Relaxed structures: R-3 Ba2BiSbO6(0001) on P63/mmc WS2(0001)

2 cells of Ba2BiSbO6(0001) on 8 of WS2(0001), with [2-1-10] along [11-20]; the film is strained by +4.4% and +4.4% in the plane and −3.4% along its normal. The learned potential PET-MAD placed the film on the substrate, for up to three pairs of terminations. DFT then relaxed up to 6 Å on each side of the interface, with the rest of the substrate held and the rest of the film rigid, and the same atoms of each slab alone.

The interface (16 Ba, 8 Bi, 48 O, 64 S, 8 Sb and 32 W atoms), relaxed in r2SCAN+rVV10:
176
Lattice="6.3348 0 0 0 10.9722 0 0 0 56" pbc="T T F"
S 1.585 0.913 6.714
S 4.752 0.913 6.714
S 0.001 3.656 6.714
S 3.169 3.656 6.714
S 1.585 6.399 6.714
S 4.752 6.399 6.714
S 0.001 9.143 6.714
S 3.169 9.143 6.714
W -0.001 1.827 8.275
W 3.167 1.827 8.275
W 1.583 4.57 8.275
W 4.751 4.57 8.275
W -0.001 7.314 8.275
W 3.167 7.314 8.275
W 1.583 10.056 8.275
W 4.751 10.056 8.275
S 1.584 0.914 9.838
S 4.751 0.914 9.838
S 0 3.657 9.838
S 3.167 3.657 9.838
S 1.584 6.4 9.838
S 4.751 6.4 9.838
S 0 9.143 9.838
S 3.167 9.143 9.838
S 0 1.829 12.89
S 3.167 1.829 12.89
S 1.584 4.572 12.89
S 4.751 4.572 12.89
S 0 7.315 12.89
S 3.167 7.315 12.89
S 1.584 10.058 12.89
S 4.751 10.058 12.89
W 1.584 0.914 14.452
W 4.751 0.914 14.452
W 0 3.657 14.452
W 3.167 3.657 14.452
W 1.584 6.4 14.452
W 4.751 6.4 14.452
W 0 9.143 14.452
W 3.167 9.143 14.452
S 0 1.829 16.014
S 3.167 1.829 16.014
S 1.584 4.572 16.014
S 4.751 4.572 16.014
S 0 7.315 16.014
S 3.167 7.315 16.014
S 1.584 10.058 16.014
S 4.751 10.058 16.014
S 1.584 0.914 19.1
S 4.751 0.914 19.1
S 0 3.657 19.1
S 3.167 3.657 19.1
S 1.584 6.4 19.1
S 4.751 6.4 19.1
S 0 9.143 19.1
S 3.167 9.143 19.1
W 0 1.829 20.662
W 3.167 1.829 20.662
W 1.584 4.572 20.662
W 4.751 4.572 20.662
W 0 7.315 20.662
W 3.167 7.315 20.662
W 1.584 10.058 20.662
W 4.751 10.058 20.662
S 1.584 0.914 22.224
S 4.751 0.914 22.224
S 0 3.657 22.224
S 3.167 3.657 22.224
S 1.584 6.4 22.224
S 4.751 6.4 22.224
S 0 9.143 22.224
S 3.167 9.143 22.224
S 0.007 1.818 25.277
S 3.174 1.821 25.289
S 1.594 4.576 25.281
S 4.754 4.577 25.281
S 0.007 7.328 25.297
S 3.173 7.326 25.291
S 1.587 10.049 25.305
S 4.76 10.048 25.305
W 0.007 3.645 26.83
W 3.174 3.656 26.846
W 4.753 6.411 26.848
W 1.581 0.911 26.852
W 4.768 0.91 26.852
W 1.594 6.409 26.85
W 0.006 9.144 26.878
W 3.173 9.141 26.871
S 0.006 1.832 28.427
S 3.176 1.81 28.398
S 1.573 4.574 28.393
S 4.774 4.578 28.389
S 0.006 7.308 28.427
S 3.173 7.311 28.437
S 1.591 10.065 28.438
S 4.757 10.064 28.437
Bi 3.193 3.649 31.02
O 5.787 0.519 31.762
Ba 3.272 10.559 31.835
O 2.729 5.471 31.939
Ba 6.302 6.08 31.879
O 4.562 7.976 31.869
O 1.795 2.433 31.992
O 1.683 8.205 31.95
O 4.995 3.375 32.077
Sb 6.265 1.899 33
Sb 3.087 7.323 32.969
O 1.176 0.689 34.075
O 4.414 6.295 34.101
O 3.332 9.03 34.116
Ba 6.302 9.224 34.066
O 4.681 1.347 34.178
O 0.335 3.427 34.213
O 1.555 6.685 34.197
Ba 3.107 3.696 34.356
Bi 3.088 0.036 35.372
Bi 6.285 5.532 35.397
Ba 6.254 1.855 36.509
Ba 3.086 7.342 36.509
O 2.748 2.045 36.592
O 4.674 4.218 36.595
O 1.832 4.791 36.593
O 5.915 7.531 36.592
O 1.507 9.704 36.595
O 4.999 10.277 36.593
Sb 3.085 3.684 37.737
Sb 6.253 9.17 37.737
O 4.335 2.58 38.884
O 1.498 3.147 38.881
O 3.424 5.323 38.882
O 1.167 8.066 38.884
O 4.665 8.633 38.881
O 0.257 10.809 38.882
Ba 3.082 0.026 38.962
Ba 6.249 5.513 38.962
Bi 6.252 1.857 40.1
Bi 3.085 7.343 40.1
Ba 3.086 3.684 41.234
Ba 6.254 9.17 41.234
O 4.674 0.56 41.32
O 1.832 1.133 41.318
O 5.915 3.873 41.317
O 1.507 6.047 41.32
O 4.999 6.62 41.318
O 2.748 9.359 41.317
Sb 3.085 0.027 42.462
Sb 6.253 5.513 42.462
O 3.424 1.666 43.608
O 1.167 4.409 43.609
O 4.665 4.976 43.607
O 0.257 7.152 43.608
O 4.335 9.895 43.609
O 1.498 10.462 43.607
Ba 6.249 1.855 43.688
Ba 3.082 7.341 43.688
Bi 3.06 3.655 44.786
Bi 6.252 9.165 44.814
Ba 6.236 5.513 45.897
O 1.452 2.517 46.013
O 4.634 7.792 45.991
O 5.984 0.183 46.054
O 4.96 2.951 46.071
O 2.641 5.74 46.1
O 1.794 8.484 46.165
Ba 3.058 10.929 46.192
Sb 6.236 1.881 47.216
Sb 3.093 7.306 47.219
O 1.296 0.977 48.22
O 4.338 5.846 48.23
O 4.719 1.251 48.26
Ba 3.012 3.162 48.259
O 0.263 3.77 48.286
O 1.061 6.806 48.309
Ba 6.14 9.575 48.326
O 3.567 8.75 48.377
Bi 6.115 5.535 49.327

The strained slab of R-3 Ba2BiSbO6(0001) alone (16 Ba, 8 Bi, 48 O and 8 Sb atoms), relaxed in r2SCAN+rVV10:
80
Lattice="6.3348 0 0 0 10.9722 0 0 0 32" pbc="T T F"
Bi 3.225 3.695 6.78
O 5.799 0.496 7.695
O 1.921 2.444 7.8
O 2.759 5.456 7.818
Ba 6.331 6.051 7.84
Ba 3.193 10.651 7.795
O 4.988 3.372 7.879
O 4.624 7.969 7.852
O 1.719 8.243 7.885
Sb 6.255 1.91 8.883
Sb 3.11 7.344 8.892
O 1.226 0.732 9.93
Ba 6.288 9.258 9.915
O 0.346 3.469 10.018
O 4.394 6.284 10.047
O 4.708 1.383 10.09
O 1.557 6.688 10.094
O 3.346 9.047 10.057
Ba 3.107 3.706 10.195
Bi 3.092 0.043 11.295
Bi 6.282 5.569 11.32
Ba 6.261 1.875 12.408
Ba 3.093 7.362 12.408
O 2.754 2.064 12.491
O 4.681 4.238 12.494
O 1.839 4.811 12.492
O 5.922 7.551 12.491
O 1.514 9.724 12.494
O 5.006 10.297 12.492
Sb 3.092 3.704 13.636
Sb 6.259 9.19 13.636
O 4.342 2.6 14.783
O 1.505 3.167 14.78
O 3.431 5.343 14.781
O 1.174 8.086 14.783
O 4.672 8.653 14.78
O 0.264 10.829 14.781
Ba 3.088 0.046 14.862
Ba 6.256 5.533 14.862
Bi 6.259 1.877 15.999
Bi 3.091 7.363 15.999
Ba 3.093 3.704 17.134
Ba 6.261 9.19 17.134
O 4.681 0.581 17.22
O 1.839 1.153 17.218
O 5.922 3.893 17.217
O 1.514 6.067 17.22
O 5.006 6.639 17.218
O 2.754 9.379 17.217
Sb 3.092 0.047 18.361
Sb 6.259 5.533 18.361
O 3.431 1.686 19.507
O 1.174 4.429 19.509
O 4.672 4.996 19.506
O 0.264 7.172 19.507
O 4.342 9.915 19.509
O 1.505 10.482 19.506
Ba 6.256 1.875 19.587
Ba 3.088 7.361 19.587
Bi 3.066 3.675 20.685
Bi 6.258 9.185 20.713
Ba 6.242 5.533 21.796
O 1.458 2.537 21.912
O 4.641 7.812 21.89
O 5.991 0.203 21.954
O 4.967 2.971 21.97
O 2.647 5.76 21.999
O 1.801 8.504 22.065
Ba 3.065 10.949 22.091
Sb 6.242 1.901 23.115
Sb 3.1 7.326 23.118
O 1.303 0.997 24.119
O 4.345 5.865 24.129
O 4.726 1.271 24.159
Ba 3.019 3.182 24.159
O 0.27 3.79 24.186
O 1.068 6.825 24.208
Ba 6.147 9.595 24.225
O 3.574 8.77 24.276
Bi 6.122 5.555 25.226
